Relaxed structures: amorphous Si23S77

A learned potential made each cell by melting and quenching, and DFT then relaxed it at 0 K.

A cell of the glass, with its volume free (77 S and 23 Si atoms), relaxed in r2SCAN+rVV10:
100
Lattice="14.1456 0 0 0 14.1456 0 0 0 14.1456" pbc="T T T"
S 6.743 0.9 0.105
S 5.445 6.718 0.305
S 3.182 12.419 0.593
S 4.523 3.201 0.655
Si 4.779 1.115 0.943
S 5.15 11.865 0.895
S 10.067 7.72 0.964
S 10.078 2.345 1.441
Si 9.558 9.745 1.426
S 14.019 1.047 1.47
S 11.15 11.165 1.463
S 1.328 3.997 1.574
S 2.064 8.501 1.63
S 13.745 2.954 2.131
S 10.606 4.15 2.359
S 0.897 13.989 2.786
Si 4.897 12.596 2.884
S 4.64 0.565 2.998
S 9.188 1.4 2.997
Si 9.35 7.47 2.952
S 7.706 6.156 3.242
S 7.569 2.685 3.284
Si 3.302 7.924 3.259
S 5.293 8.72 3.283
S 3.692 5.835 3.37
S 8.706 9.46 3.352
Si 1.752 4.918 3.466
Si 8.846 4.381 3.61
S 13.735 12.635 3.63
S 0.165 6.261 3.875
S 3.346 11.567 3.947
S 11.059 6.917 4.088
S 6.554 11.926 4.067
Si 5.077 10.45 4.528
S 2.046 8.73 4.838
S 1.901 3.423 5.016
S 1.126 7.026 5.542
S 12.787 3.227 5.681
S 9.397 4.277 5.657
Si 13.646 13.189 5.719
Si 10.236 6.203 5.926
S 12.903 10.113 5.997
S 0.797 0.601 6.305
S 0.438 4.001 6.335
S 11.742 14.037 6.287
S 5.923 3.459 6.543
S 5.175 9.7 6.51
Si 13.064 1.462 6.862
S 8.919 7.579 6.889
S 11.14 10.387 6.948
S 0.081 11.475 6.854
S 3.909 13.142 7.132
S 11.838 6.178 7.328
Si 5.089 11.47 7.684
S 6.496 1.869 7.754
S 5.455 4.799 7.981
S 6.999 12.401 7.951
Si 10.512 7.522 8.315
S 9.916 2.918 8.53
S 8.276 10.887 8.48
S 2.616 2.649 8.727
S 11.257 9.458 8.805
S 13.117 1.978 8.942
S 7.313 5.014 8.909
Si 7.83 2.929 9.087
Si 3.477 12.971 9.245
S 4.118 10.956 9.526
Si 11.153 1.688 9.73
S 1.503 13.627 9.653
S 2.785 4.349 9.916
S 10.571 13.786 9.954
S 10.081 6.49 10.141
Si 2.648 1.182 10.311
S 4.519 0.177 10.514
S 7.97 10.62 10.516
S 7.523 8.654 10.84
S 0.192 10.501 10.782
S 7.599 2.017 11.006
S 1.265 3.974 11.202
S 9.318 7.875 11.479
S 5.815 2.965 11.569
S 11.348 2.219 11.796
Si 11.27 0.09 11.926
S 1.98 2.225 12.088
S 11.222 10.827 12.064
Si 13.22 11.533 12.306
S 13.291 13.654 12.307
Si 1.045 9.623 12.515
S 3.177 9.521 12.656
S 0.617 7.555 12.877
S 6.908 6.048 13.245
S 9.901 13.755 13.49
S 3.632 6.032 13.59
Si 6.305 2.904 13.653
Si 2.532 7.82 13.791
Si 10.227 11.672 13.755
S 3.229 0.18 13.946
S 8.377 10.638 14.027
S 0.129 10.855 14.011
S 7.801 4.363 14.113

A cell of the glass, with its volume free (77 S and 23 Si atoms), relaxed in r2SCAN+rVV10:
100
Lattice="14.3065 0 0 0 14.3065 0 0 0 14.3065" pbc="T T T"
S 6.763 4.716 0.049
S 2.022 12.592 0.034
S 12.193 8.57 0.114
Si 7.377 6.759 0.267
S 4.528 0.792 0.557
S 12.443 1.377 0.739
Si 10.491 0.786 1.344
S 9.619 9.868 1.581
S 3.813 7.624 1.762
S 5.969 10.49 1.758
S 9.269 2.458 1.872
S 2.525 12.414 2.025
Si 11.347 8.69 2.083
S 7.214 7.125 2.371
Si 5.597 8.516 2.486
S 13.728 13.157 2.75
S 10.858 6.763 2.903
S 0.854 11.681 2.946
S 10.295 13.891 3.103
S 6.91 0.578 3.425
Si 8.959 1.194 3.549
S 12.661 9.358 3.599
S 14.25 6.098 3.697
S 13.523 2.145 3.779
Si 5.969 10.898 3.857
Si 12.515 7.27 4.114
Si 14.002 0.145 4.458
S 5.312 8.988 4.549
S 7.888 11.586 4.499
S 4.781 12.515 4.584
Si 6.733 13.334 4.881
S 1.716 0.218 5.202
S 9.805 1.897 5.392
S 12.851 3.011 5.526
S 9.55 3.937 5.563
S 6.201 3.129 5.731
Si 14.203 5.934 5.823
S 3.053 5.852 6.042
S 8.04 7.121 6.068
S 12.758 13.732 6.051
S 12.349 6.925 6.207
S 0.105 3.923 6.519
S 1.43 7.039 6.796
S 7.311 13.973 6.814
Si 7.851 3.903 6.86
S 8.196 8.926 6.886
S 1.41 13.518 7.002
S 4.639 6.286 7.089
Si 6.376 1.58 7.174
S 3.178 2.436 7.333
S 13.996 0.102 7.581
S 6.266 9.324 7.667
S 7.86 5.843 7.757
S 4.463 0.936 7.902
S 13.98 10.631 8.09
S 7.807 2.519 8.475
S 3.118 3.849 8.833
S 4.833 4.859 8.781
S 10.783 9.261 9.261
S 10.757 3.64 9.389
S 2.804 10.369 9.433
S 12.941 6.522 9.531
S 6.642 9.882 9.608
Si 12.539 10.439 9.668
S 5.723 11.758 9.679
Si 0.827 11.005 9.859
S 11.677 12.35 10.043
S 2.175 6.765 10.118
Si 12.36 4.63 10.351
S 0.006 3.782 10.489
S 0.897 13.011 10.608
Si 0.328 5.905 10.653
S 4.057 11.454 10.756
S 8.063 5.387 11.038
S 10.359 8.405 11.053
S 6.051 1.06 11.173
S 13.892 9.843 11.211
Si 9.801 4.147 11.256
Si 13.179 13.145 11.323
S 12.54 0.856 11.601
S 5.462 2.926 11.875
Si 2.234 6.98 12.241
S 11.487 4.917 12.278
S 9.555 9.938 12.302
S 8.94 2.592 12.417
Si 7.288 3.944 12.406
S 0.245 6.468 12.719
S 6.893 0.087 12.756
S 2.898 8.877 12.937
S 3.657 5.708 13.18
S 12.97 12.433 13.324
S 6.223 8.158 13.439
Si 11.997 0.007 13.482
S 3.038 1.308 13.574
S 5.413 13.519 13.876
S 9.4 6.853 13.977
Si 4.237 7.586 13.983
S 9.956 13.921 13.961
Si 10.119 8.888 14.061
S 1.395 0.224 14.251

A cell of the glass, with its volume free (77 S and 23 Si atoms), relaxed in r2SCAN+rVV10:
100
Lattice="14.2732 0 0 0 14.2732 0 0 0 14.2732" pbc="T T T"
S 4.559 11.186 0.008
Si 0.893 13.285 0.03
Si 2.598 1.701 0.166
S 0.05 6.332 0.316
Si 5.908 1.185 0.394
Si 2.003 7.182 0.394
Si 2.52 10.621 0.408
Si 13.791 2.355 0.548
S 13.534 0.213 0.71
S 5.689 8.079 0.887
S 7.645 2.203 1.141
S 3.307 5.675 1.183
S 1.969 8.944 1.616
S 1.733 12.175 1.658
S 5.122 14.1 1.814
Si 11.75 3.556 1.882
S 2.156 1.488 2.27
S 10.786 5.408 2.262
S 13.764 3.26 2.492
S 6.843 11.126 2.555
S 9.243 8.786 3.036
S 12.589 10.066 2.975
Si 4.1 1.208 3.06
S 10.525 2.239 3.062
Si 7.054 2.51 3.192
S 5.013 3.119 3.292
S 5.154 11.411 3.744
Si 9.963 4.151 3.8
S 14.033 6.849 3.766
S 7.878 4.277 4.113
Si 10.809 9.743 4.124
Si 8.13 10.297 4.05
S 7.457 0.698 4.283
Si 13.339 8.754 4.469
S 5.101 9.629 4.702
S 9.752 11.455 4.83
S 14.046 14.047 4.786
S 3.869 0.315 4.961
S 11.212 4.789 5.412
S 2.997 6.528 5.514
Si 0.983 7.174 5.463
S 0.779 9.306 5.602
Si 5.846 0.725 5.693
S 11.612 8.591 5.714
S 6.904 9.77 5.74
S 0.302 1.35 5.911
S 13.459 12.699 6.252
S 5.81 2.599 6.722
S 10.732 3.473 6.905
S 1.148 12.687 6.99
S 0.214 6.065 7.133
S 6.165 13.421 7.108
Si 2.295 5.837 7.426
S 1.291 0.309 7.587
S 7.528 2.218 7.825
S 2.957 3.893 7.936
S 10.226 4.907 8.389
Si 6.618 0.505 8.683
S 8.897 8.961 8.663
S 3.099 6.931 9.073
S 13.631 8.725 9.184
Si 3.94 5.015 9.47
S 13.386 2.23 9.568
S 6.059 5.179 9.55
S 4.947 0.99 9.943
S 8.248 10.524 9.884
S 13.666 10.637 9.945
S 10.101 8 9.977
S 10.597 3.91 10.093
S 7.947 14.069 10.172
S 11.722 11.11 10.354
S 12.652 3.906 10.491
S 11.118 0.238 10.631
S 14.269 7.435 10.637
S 13.143 0.627 10.832
Si 6.561 0.944 11.341
S 3.622 4.058 11.35
S 8.678 7.414 11.38
Si 5.725 4.359 11.493
S 5.538 8.912 11.629
Si 7.634 9.307 11.557
S 7.253 2.886 11.882
S 12.694 7.043 11.923
S 11.158 10.426 12.214
S 10.368 0.642 12.497
S 1.705 10.752 12.694
S 3.035 7.532 12.828
S 14.245 11.838 13.033
S 6.347 14.069 13.112
S 6.231 5.612 13.16
S 9.645 13.141 13.258
S 2.495 14.218 13.254
S 7.794 10.327 13.433
S 1.129 3.038 13.641
S 11.264 11.935 13.621
S 13.2 7.856 13.716
Si 5.795 9.582 13.653
Si 4.588 6.645 14.031
S 4.462 2.664 14.117
S 11.948 3.142 14.087

A cell of the glass, with its volume free (77 S and 23 Si atoms), relaxed in r2SCAN+rVV10:
100
Lattice="14.0364 0 0 0 14.0364 0 0 0 14.0364" pbc="T T T"
Si 1.264 3.622 0.029
S 6.773 0.082 0.223
Si 8.368 8.455 0.433
S 10.353 9.159 0.67
S 4.974 11.334 0.674
S 2.012 6.39 0.852
S 12.753 0.418 1.244
S 12.089 6.114 1.21
S 2.966 11.203 1.152
Si 0.628 1.37 1.434
S 5.511 7.847 1.37
S 0.536 3.434 2.014
S 7.55 3.53 1.98
S 5.55 3.727 2.251
S 7.268 8.538 2.262
S 10.729 3.098 2.476
S 4.752 1.9 2.777
S 1.423 0.106 2.955
S 9.877 13.763 3.163
Si 13.365 13.892 3.224
Si 10.724 1.514 3.914
S 5.098 11.479 3.999
S 12.824 11.976 3.959
S 1.625 6.898 4.138
S 2.955 5.334 4.24
Si 10.379 4.078 4.339
S 9.708 10.677 4.269
S 9.187 5.81 4.573
Si 10.81 12.447 4.568
S 12.699 1.255 4.691
S 11.813 8.086 4.829
Si 5.214 1.616 4.861
S 12.261 4.755 5.116
S 2.016 10.307 5.262
S 6.795 0.229 5.359
S 9.576 2.445 5.445
S 3.582 0.387 5.471
S 2.133 3.85 5.469
Si 10.98 6.338 5.645
Si 2.379 8.242 5.649
Si 4.139 10.385 5.55
Si 5.137 12.945 5.554
S 5.622 3.504 5.785
S 4.513 8.296 5.78
Si 10.581 9.507 5.828
S 10.327 13.251 6.511
S 8.726 8.89 6.656
Si 3.778 3.729 6.847
S 12.091 10.267 7.129
S 4.817 11.604 7.183
S 1.19 7.625 7.289
S 10.8 6.288 7.784
S 7.129 6.259 7.894
Si 11.376 12.091 7.961
S 3.377 2.029 8.114
S 3.992 5.452 8.103
Si 8.979 7.314 8.083
S 11.839 2.27 8.364
S 13.22 12.922 8.632
S 1.779 9.001 8.729
S 7.383 2.662 8.845
S 8.516 0.966 9.265
S 5.476 9.09 9.446
Si 12.769 0.762 9.557
S 2.715 4.71 9.587
S 9.972 11.744 9.568
S 2.815 12.993 9.608
Si 6.736 7.357 9.687
Si 10.309 2.015 9.841
S 4.762 13.766 9.866
S 3.677 2.978 9.954
S 0.651 1.55 10.056
S 8.76 7.912 10.121
S 2.215 7.815 10.331
S 9.691 3.96 10.543
S 7.636 3.608 10.619
S 11.119 10.565 10.772
Si 4.317 8.056 10.877
S 1.597 13.951 10.918
S 11.357 0.721 11.169
S 5.595 6.357 11.184
S 5.535 12.907 11.508
S 11.821 7.045 12.128
S 11.869 11.82 12.363
S 1.006 10.8 12.451
S 13.785 4.237 12.675
S 3.754 8.988 12.695
S 5.228 0.35 13.005
S 7.313 9.616 13.006
S 13.139 10.542 13.245
Si 13.23 6.143 13.44
S 0.874 7.461 13.548
S 8.406 1.249 13.736
S 1.728 1.576 13.668
S 1.934 12.154 13.684
S 8.756 6.467 13.801
S 2.984 4.867 13.871
Si 5.412 9.401 13.932
S 7.842 3.189 13.99
Si 10.753 7.184 13.977

A cell of the glass, with its volume free (77 S and 23 Si atoms), relaxed in r2SCAN+rVV10:
100
Lattice="14.0438 0 0 0 14.0438 0 0 0 14.0438" pbc="T T T"
S 2.659 3.177 0.091
S 7.708 13.449 0.269
S 6.406 3.029 0.361
Si 7.521 8.955 0.369
S 5.654 7.939 0.475
S 11.667 10.286 0.515
S 8.809 7.256 0.566
Si 6.909 6.227 0.709
S 4.782 11.432 0.865
S 3.055 6.151 0.994
S 3.813 13.256 1.027
S 0.767 9.8 1.209
Si 6.708 12.04 1.555
S 1.826 3.048 2.013
S 7.861 10.285 1.997
S 5.636 3.653 2.13
Si 8.328 0.06 2.201
Si 13.026 10.359 2.184
S 12.12 2.459 2.286
S 2.4 12.917 2.498
S 8.66 2.098 2.642
Si 2.04 5.136 2.567
S 6.999 5.162 2.575
S 10.287 13.347 2.629
S 0.156 6.126 2.683
Si 10.572 1.321 3.193
S 13.298 12.188 3.269
S 6.755 13.211 3.328
S 12.322 9.13 3.764
S 2.789 8.789 4.121
Si 12.274 3.119 4.314
S 3.318 12.623 4.256
S 3.105 5.269 4.416
S 6.118 8.037 4.431
Si 13.662 5.421 4.618
S 11.565 5.115 4.709
Si 12.528 10.973 4.822
S 0.257 3.383 4.911
S 3.574 0.552 5.047
S 11.113 1.62 5.254
Si 2.301 7.059 5.299
Si 4.429 8.784 5.531
S 7.625 8.871 5.596
S 6.957 10.779 5.613
S 10.72 11.594 5.756
S 7.318 1.07 5.97
S 8.15 4.219 6.116
S 0.325 6.798 6.074
S 6.526 2.942 6.278
S 5.128 10.526 6.588
S 13.763 10.83 6.562
S 4.065 0.197 6.953
S 3.508 7.501 6.984
S 8.652 0.506 7.407
Si 11.801 10.725 7.385
S 11.238 8.697 7.775
S 6.539 6.471 7.923
S 2.269 13.792 7.933
Si 8.049 4.999 8.119
S 1.937 4.103 8.189
S 0.277 2.843 8.355
S 2.469 11.827 8.464
S 9.998 5.582 8.764
S 7.763 13.32 8.805
S 3.349 2.906 8.992
S 8.229 9.841 9.308
S 11.342 11.579 9.27
Si 10.361 9.676 9.44
S 11.001 2.28 9.603
S 7.614 3.527 9.581
S 1.435 7.877 9.78
S 4.97 8.932 9.768
Si 5.925 7.029 9.887
Si 9.668 3.886 10.031
Si 0.54 2.357 10.441
S 2.743 11.745 10.487
S 7.701 0.278 10.578
S 13.895 0.306 10.57
S 4.278 5.898 10.63
S 5.777 1.015 10.747
Si 3.389 7.83 10.689
S 2.609 2.75 10.94
S 4.719 11.929 11.052
Si 8.406 8.851 11.174
S 7.542 6.908 11.28
S 10.537 8.661 11.294
Si 11.575 2.684 11.626
Si 0.936 8.61 11.702
S 13.505 3.578 11.821
S 14.026 10.523 11.848
S 4.868 13.721 12.007
S 10.059 4.101 12.124
S 13.431 0.253 12.578
S 2.883 8.62 12.585
S 7.679 10.175 12.665
S 11.453 0.859 12.757
S 13.581 7.526 12.915
S 6.218 4.774 13.3
S 2.051 5.037 13.601
Si 13.423 9.538 13.637

A cell of the glass, with its volume free (77 S and 23 Si atoms), relaxed in r2SCAN+rVV10:
100
Lattice="14.2507 0 0 0 14.2507 0 0 0 14.2507" pbc="T T T"
S 0.891 6.089 0.003
S 9.173 1.618 0.221
S 13.396 4.989 0.168
S 5.789 12.032 0.876
Si 5.117 0.802 0.975
S 3.011 0.357 1.117
S 13.631 1.824 1.321
S 10.503 0.591 1.374
S 5.52 2.805 1.678
S 4.116 11.098 1.715
S 1.658 6.693 1.796
S 4.694 9.178 1.905
S 3.507 5.791 2.1
S 12.573 12.226 2.071
S 6.26 13.626 2.092
S 11.806 1.925 2.253
S 8.053 9.325 2.254
S 10.696 11.326 2.318
S 7.454 7.43 2.935
S 12.949 8.803 3.247
S 10.916 5.75 3.347
Si 6.225 2.897 3.687
S 13.869 4.117 3.676
Si 11.437 10.158 3.936
S 8.352 2.893 3.987
Si 3.451 4.765 3.981
S 7.326 10.352 3.955
S 2.601 2.802 4.095
Si 13.368 12.462 4.061
Si 11.709 7.469 4.344
S 0.956 11.415 4.3
S 5.564 4.797 4.416
S 14.027 0.135 4.734
Si 6.832 8.423 4.72
Si 12.214 4.845 4.762
S 5.722 1.249 4.893
S 10.203 8.81 4.987
S 8.912 13.747 5.031
Si 1.106 3.914 5.157
Si 7.815 1.304 5.311
S 4.794 8.26 5.324
S 2.211 5.734 5.418
S 11.979 11.597 5.405
S 3.188 13.777 5.542
Si 1.202 13.054 5.654
S 11.319 3.21 5.795
S 12.722 6.531 5.964
S 6.054 12.249 6.161
S 7.727 7.684 6.523
S 2.979 10.554 6.915
Si 4.075 12.404 6.929
S 0.518 2.991 6.998
Si 5.707 7.602 7.147
Si 8.679 13.721 7.159
S 11.775 0.009 7.357
S 8.067 1.496 7.423
Si 12.654 3.167 7.438
S 0.484 12.845 7.673
S 5.009 5.717 7.824
S 7.307 12.183 7.809
S 10.371 13.121 8.308
S 10.449 5.348 8.464
Si 2.083 11.691 8.471
S 12.118 1.562 8.717
S 12.426 4.793 8.821
S 5.364 8.78 8.914
S 3.782 12.931 8.966
S 9.186 4.106 9.45
Si 4.538 6.926 9.514
S 2.448 7.001 9.922
S 1.322 10.335 9.924
S 2.409 4.928 10.083
S 4.926 2.697 10.396
S 9.951 8.209 10.909
S 0.025 11.65 10.883
S 11.576 6.976 11.16
S 13.21 8.215 11.246
Si 4.148 4.483 11.286
S 5.443 6.153 11.292
S 9.096 4.651 11.44
S 2.446 0.902 11.848
Si 4.236 1.962 12.266
S 10.652 3.624 12.314
S 11.48 11.13 12.317
S 9.988 1.707 12.577
Si 0.847 11.605 12.876
S 2.95 11.87 12.869
Si 9.662 8.739 12.978
Si 12.644 9.389 12.965
S 9.543 10.868 13.076
S 5.753 0.775 13.185
S 3.788 3.798 13.264
S 6.405 9.059 13.287
Si 2.305 13.826 13.495
S 7.981 7.726 13.844
S 0.225 13.424 13.782
S 13.614 3.011 13.898
S 0.251 9.858 13.94
S 11.351 8.235 14.206
S 4.76 8.38 14.204
